Relaxed point defects in Hg3B2O6 (R-3c)

Each is one defect in a periodic cell, named by the atoms that it adds and removes. Nearby atoms may have rearranged, and its site needn't be the most stable one. Unless it was free, the lattice is the bulk crystal's, which may come from another functional.

F in place of one O atom (B16FHg24O47, charge +1), loosely relaxed in r2SCAN+rVV10:
88
Lattice="0 10.3725 4.1726 8.9828 -5.1862 4.1726 8.9828 5.1862 -4.1726" pbc="T T T"
O 8.848 3.781 -2.762
B 8.871 5.119 -2.675
O 7.821 5.95 -2.676
F 10.117 5.741 -2.57
Hg 7.406 7.982 -1.072
Hg 7.393 2.389 -1.032
Hg 12.228 5.111 -0.968
O 4.618 1.228 -0.659
O 13.632 1.167 -0.652
B 4.51 2.597 -0.673
O 3.265 3.196 -0.675
O 5.635 3.38 -0.681
O 9.163 9.017 -0.739
B 9.012 10.388 -0.668
B 13.516 2.535 -0.614
O 12.258 3.102 -0.589
O 14.619 3.348 -0.618
O 7.755 10.939 -0.649
O 10.123 11.202 -0.638
O 7.848 4.41 0.615
O 10.219 4.607 0.582
B 8.975 5.196 0.611
O 8.853 6.567 0.629
Hg 6.089 -0.192 1.047
Hg 10.269 2.592 1.031
Hg 6.078 5.37 1.018
Hg 5.793 10.359 1.026
Hg 10.576 13.086 1.047
Hg 15.003 -0.169 1.062
Hg 15.037 5.354 1.064
Hg 10.555 7.627 1.06
Hg 1.809 2.971 1.342
O 13.302 6.427 1.339
O 8.847 -1.382 1.44
B 8.979 -0.013 1.441
O 10.223 0.571 1.426
O 7.852 0.781 1.434
O 4.348 6.398 1.448
B 4.464 7.773 1.435
B 13.459 7.796 1.383
O 5.714 8.347 1.434
O 14.716 8.352 1.426
O 3.338 8.563 1.415
O 12.343 8.603 1.354
O 3.237 1.912 2.584
O 14.605 1.846 2.727
O 12.233 2.053 2.692
B 4.493 2.559 2.675
B 13.478 2.634 2.715
O 4.583 3.915 2.68
O 13.593 4.006 2.739
O 10.112 9.561 2.73
O 7.737 9.793 2.725
B 8.99 10.357 2.725
O 9.123 11.728 2.735
O 5.587 1.757 2.75
Hg 12.18 0.027 3.053
Hg 7.373 2.74 3.115
Hg 11.858 5.036 3.121
Hg 7.655 7.777 3.123
Hg 16.638 7.777 3.13
Hg 2.917 10.534 3.115
Hg 11.891 10.503 3.144
Hg 7.45 -2.748 3.203
Hg 2.981 5.115 3.217
O 9.094 3.819 3.463
B 8.956 5.187 3.488
O 7.704 5.756 3.496
O 10.076 5.988 3.486
O 10.187 -0.457 4.627
B 8.922 0.054 4.775
O 8.768 1.422 4.839
O 12.329 6.948 4.841
O 3.388 6.963 4.842
O 14.703 7.188 4.796
B 13.449 7.748 4.814
O 13.306 9.118 4.829
O 7.839 -0.779 4.856
O 5.758 7.213 4.856
B 4.507 7.773 4.85
O 4.351 9.139 4.872
Hg 10.529 2.448 5.188
Hg 10.556 7.916 5.236
Hg 5.841 5.191 5.25
O 7.747 4.622 6.938
O 10.118 4.37 6.997
B 9.004 5.184 6.979
O 9.166 6.546 7.047

F in place of one O atom (B16FHg24O47, charge -1), loosely relaxed in r2SCAN+rVV10:
88
Lattice="0 10.3725 4.1726 8.9828 -5.1862 4.1726 8.9828 5.1862 -4.1726" pbc="T T T"
O 8.789 3.765 -2.907
O 7.795 5.938 -2.713
B 8.783 5.052 -2.497
F 9.821 5.499 -1.724
Hg 7.492 2.409 -1.052
Hg 7.432 7.947 -1.076
Hg 12.276 5.178 -0.911
B 4.683 2.651 -0.765
O 3.446 3.264 -0.844
O 5.787 3.491 -0.785
O 13.622 1.23 -0.724
O 4.806 1.297 -0.703
B 13.496 2.595 -0.635
O 12.247 3.164 -0.582
O 14.611 3.394 -0.618
O 9.132 8.98 -0.635
B 8.987 10.345 -0.64
O 7.735 10.906 -0.641
O 10.112 11.142 -0.643
Hg 1.5 2.438 0.585
O 7.921 4.397 0.68
O 10.285 4.65 0.837
B 9.029 5.207 0.755
O 8.861 6.571 0.768
Hg 15.006 -0.161 0.922
Hg 10.556 13.114 0.925
Hg 6.105 -0.085 0.962
Hg 6.122 5.354 1.01
Hg 10.597 7.622 1.038
Hg 10.315 2.613 1.115
Hg 15.142 5.347 1.059
Hg 5.743 10.385 1.138
O 14.748 8.353 1.278
B 9.023 0.021 1.433
O 10.28 0.581 1.419
O 7.913 0.834 1.393
O 4.399 6.415 1.416
O 13.403 6.404 1.413
B 13.506 7.774 1.354
O 12.386 8.57 1.36
O 8.877 -1.343 1.458
B 4.506 7.789 1.487
O 5.761 8.362 1.493
O 3.394 8.583 1.536
O 4.594 3.924 2.584
O 5.633 1.781 2.699
O 14.608 1.859 2.701
B 4.496 2.559 2.678
O 10.138 9.54 2.726
O 7.774 9.809 2.748
B 9.033 10.354 2.717
O 9.198 11.72 2.7
O 3.259 1.967 2.774
O 12.243 2.114 2.767
B 13.501 2.672 2.754
O 13.64 4.036 2.803
Hg 2.864 4.972 2.999
Hg 7.379 -2.756 3.065
Hg 12.258 0.085 3.097
Hg 7.405 2.741 3.138
Hg 16.596 7.735 3.105
Hg 7.691 7.784 3.128
Hg 11.901 10.53 3.061
Hg 11.891 5.054 3.203
O 7.718 5.761 3.517
O 9.1 3.824 3.573
B 8.972 5.192 3.562
O 10.087 5.99 3.561
Hg 2.687 10.653 3.73
O 13.316 9.131 4.654
O 7.923 -0.806 4.799
O 10.305 -0.539 4.795
B 9.055 -0.001 4.811
O 3.383 7.015 4.783
O 12.336 6.969 4.807
O 5.747 7.243 4.807
O 14.699 7.201 4.792
B 4.498 7.814 4.791
B 13.448 7.766 4.751
O 4.38 9.186 4.812
O 8.866 1.371 4.859
Hg 5.793 5.211 5.146
Hg 10.574 2.475 5.285
Hg 10.563 7.903 5.252
O 8.955 6.468 6.626
O 9.949 4.303 6.838
B 8.851 5.098 6.801
O 7.569 4.579 6.932

F in place of one O atom (B16FHg24O47, atomic moments summing to 0.8 μB), loosely relaxed in r2SCAN+rVV10:
88
Lattice="0 10.3725 4.1726 8.9828 -5.1862 4.1726 8.9828 5.1862 -4.1726" pbc="T T T"
O 8.768 3.68 -2.877
O 7.783 5.863 -2.675
B 8.786 4.981 -2.53
F 9.932 5.479 -1.953
Hg 7.423 7.943 -1.102
Hg 7.433 2.377 -1.01
Hg 12.287 5.151 -0.915
O 3.334 3.239 -0.797
O 13.632 1.202 -0.69
O 4.673 1.268 -0.656
B 4.567 2.638 -0.718
O 5.695 3.418 -0.722
O 9.124 8.997 -0.672
B 8.986 10.362 -0.66
O 7.737 10.936 -0.654
O 10.112 11.158 -0.658
B 13.512 2.568 -0.605
O 14.627 3.371 -0.598
O 12.267 3.144 -0.547
O 7.882 4.411 0.619
B 9.005 5.205 0.688
O 8.862 6.571 0.698
Hg 1.493 2.557 0.77
O 10.252 4.629 0.754
Hg 14.975 -0.19 0.97
Hg 6.096 5.37 1.001
Hg 10.594 7.631 1.001
Hg 5.812 10.376 1.029
Hg 10.566 13.05 1.005
Hg 6.095 -0.169 1.061
Hg 10.294 2.606 1.084
Hg 15.129 5.372 1.057
O 12.378 8.587 1.337
O 8.866 -1.373 1.427
B 9.001 -0.004 1.438
O 10.248 0.574 1.423
O 7.878 0.791 1.437
O 4.373 6.425 1.41
O 13.39 6.426 1.402
B 4.499 7.796 1.448
B 13.502 7.797 1.375
O 5.753 8.36 1.431
O 14.748 8.38 1.374
O 3.383 8.602 1.486
O 4.575 3.919 2.593
O 5.622 1.786 2.722
O 14.6 1.848 2.676
O 3.249 1.929 2.677
O 12.234 2.107 2.748
B 4.483 2.553 2.658
B 13.493 2.662 2.721
O 10.129 9.55 2.711
O 7.755 9.801 2.736
B 9.013 10.351 2.732
O 13.63 4.029 2.755
O 9.16 11.72 2.769
Hg 2.868 4.987 3.021
Hg 12.189 0.081 3.089
Hg 7.386 2.761 3.129
Hg 11.884 5.058 3.132
Hg 7.676 7.781 3.107
Hg 16.64 7.768 3.092
Hg 11.903 10.523 3.076
Hg 7.43 -2.729 3.173
Hg 2.921 10.572 3.193
O 9.099 3.826 3.521
B 8.969 5.193 3.527
O 7.716 5.763 3.498
O 10.09 5.987 3.543
O 10.311 -0.398 4.742
O 13.287 9.106 4.706
O 7.933 -0.739 4.79
B 9.042 0.09 4.797
O 12.337 6.932 4.838
O 3.392 6.984 4.829
O 5.754 7.244 4.835
O 14.707 7.2 4.784
B 13.446 7.741 4.768
B 4.497 7.8 4.837
O 8.826 1.457 4.891
O 4.357 9.17 4.867
Hg 5.812 5.216 5.189
Hg 10.574 7.925 5.199
Hg 10.575 2.486 5.25
O 7.747 4.615 6.881
B 8.993 5.178 6.963
O 9.131 6.551 6.956
O 10.121 4.392 7.059
